Relaxed structures: Pnma Ru4Si3(001) on Fm-3m ThO2(111)

4 cells of Ru4Si3(001) on 6 of ThO2(111), with [010] along [10-1]; the film is strained by −0.7% and −1.4% in the plane and +1.2% along its normal. The learned potential PET-MAD placed the film on the substrate, for up to three pairs of terminations. DFT then relaxed up to 6 Å on each side of the interface, with the rest of the substrate held and the rest of the film rigid, and the same atoms of each slab alone.

The strained slab of Pnma Ru4Si3(001) alone (64 Ru and 48 Si atoms), relaxed in r2SCAN+rVV10:
112
Lattice="3.9524 0 0 0 20.5375 0 0 0 28.8" pbc="T T F"
Si 1 1.195 6.547
Si 1 6.329 6.547
Si 1 11.463 6.547
Si 1 16.598 6.547
Ru 1 3.71 6.582
Ru 1 8.845 6.582
Ru 1 13.979 6.582
Ru 1 19.113 6.582
Si 2.976 2.851 7.594
Si 2.976 7.986 7.594
Si 2.976 13.12 7.594
Si 2.976 18.254 7.595
Ru 2.976 0.29 7.654
Ru 2.976 5.425 7.654
Ru 2.976 10.559 7.654
Ru 2.976 15.694 7.654
Ru 1 1.982 8.835
Si 1 4.48 8.846
Ru 1 7.117 8.836
Si 1 9.614 8.846
Ru 1 12.251 8.835
Si 1 14.748 8.846
Ru 1 17.385 8.836
Si 1 19.883 8.846
Si 2.976 1.119 9.99
Ru 2.976 3.685 10.043
Si 2.976 6.253 9.99
Ru 2.976 8.82 10.043
Si 2.976 11.387 9.99
Ru 2.976 13.954 10.043
Si 2.976 16.521 9.99
Ru 2.976 19.088 10.043
Ru 1 0.307 11.094
Ru 1 5.441 11.094
Ru 1 10.576 11.094
Ru 1 15.71 11.094
Si 0.999 3.046 11.477
Si 0.999 8.18 11.477
Si 0.999 13.314 11.477
Si 0.999 18.449 11.477
Ru 2.975 1.942 12.287
Ru 2.975 7.077 12.287
Ru 2.975 12.211 12.287
Ru 2.975 17.345 12.287
Ru 2.978 4.51 12.762
Ru 2.978 9.644 12.762
Ru 2.978 14.778 12.762
Ru 2.978 19.913 12.762
Si 1.002 0.53 13.551
Si 1.002 5.665 13.551
Si 1.002 10.799 13.551
Si 1.002 15.933 13.551
Ru 0.999 2.925 14.017
Ru 0.999 8.059 14.017
Ru 0.999 13.193 14.017
Ru 0.999 18.328 14.017
Ru 2.976 1.104 15.003
Ru 2.976 6.239 15.003
Ru 2.976 11.373 15.003
Ru 2.976 16.507 15.003
Si 2.975 3.709 15.072
Si 2.975 8.843 15.072
Si 2.975 13.978 15.072
Si 2.975 19.112 15.072
Si 0.999 1.953 16.26
Si 0.999 7.088 16.26
Si 0.999 12.222 16.26
Si 0.999 17.357 16.26
Ru 0.999 4.611 16.35
Ru 0.999 9.745 16.35
Ru 0.999 14.88 16.35
Ru 0.999 20.014 16.35
Ru 2.975 2.823 17.362
Ru 2.975 7.957 17.362
Ru 2.975 13.092 17.362
Ru 2.975 18.226 17.362
Si 2.975 0.345 17.452
Si 2.975 5.479 17.452
Si 2.975 10.613 17.452
Si 2.975 15.748 17.452
Si 0.998 3.75 18.624
Si 0.998 8.884 18.624
Si 0.998 14.019 18.624
Si 0.998 19.153 18.624
Ru 0.998 1.21 18.729
Ru 0.998 6.345 18.729
Ru 0.998 11.479 18.729
Ru 0.998 16.614 18.729
Ru 2.974 4.545 19.665
Ru 2.974 9.68 19.665
Ru 2.974 14.814 19.665
Ru 2.974 19.948 19.665
Si 2.974 1.952 19.933
Si 2.974 7.087 19.933
Si 2.974 12.221 19.933
Si 2.974 17.355 19.933
Ru 0.997 3.042 20.943
Ru 0.997 8.177 20.943
Ru 0.997 13.311 20.943
Ru 0.997 18.445 20.943
Ru 1.002 0.422 21.392
Ru 1.002 5.556 21.392
Ru 1.002 10.691 21.392
Ru 1.002 15.825 21.392
Si 2.974 4.033 22.117
Si 2.974 9.168 22.117
Si 2.974 14.302 22.117
Si 2.974 19.436 22.117
Ru 2.976 1.574 22.239
Ru 2.976 6.708 22.239
Ru 2.976 11.843 22.239
Ru 2.976 16.977 22.239
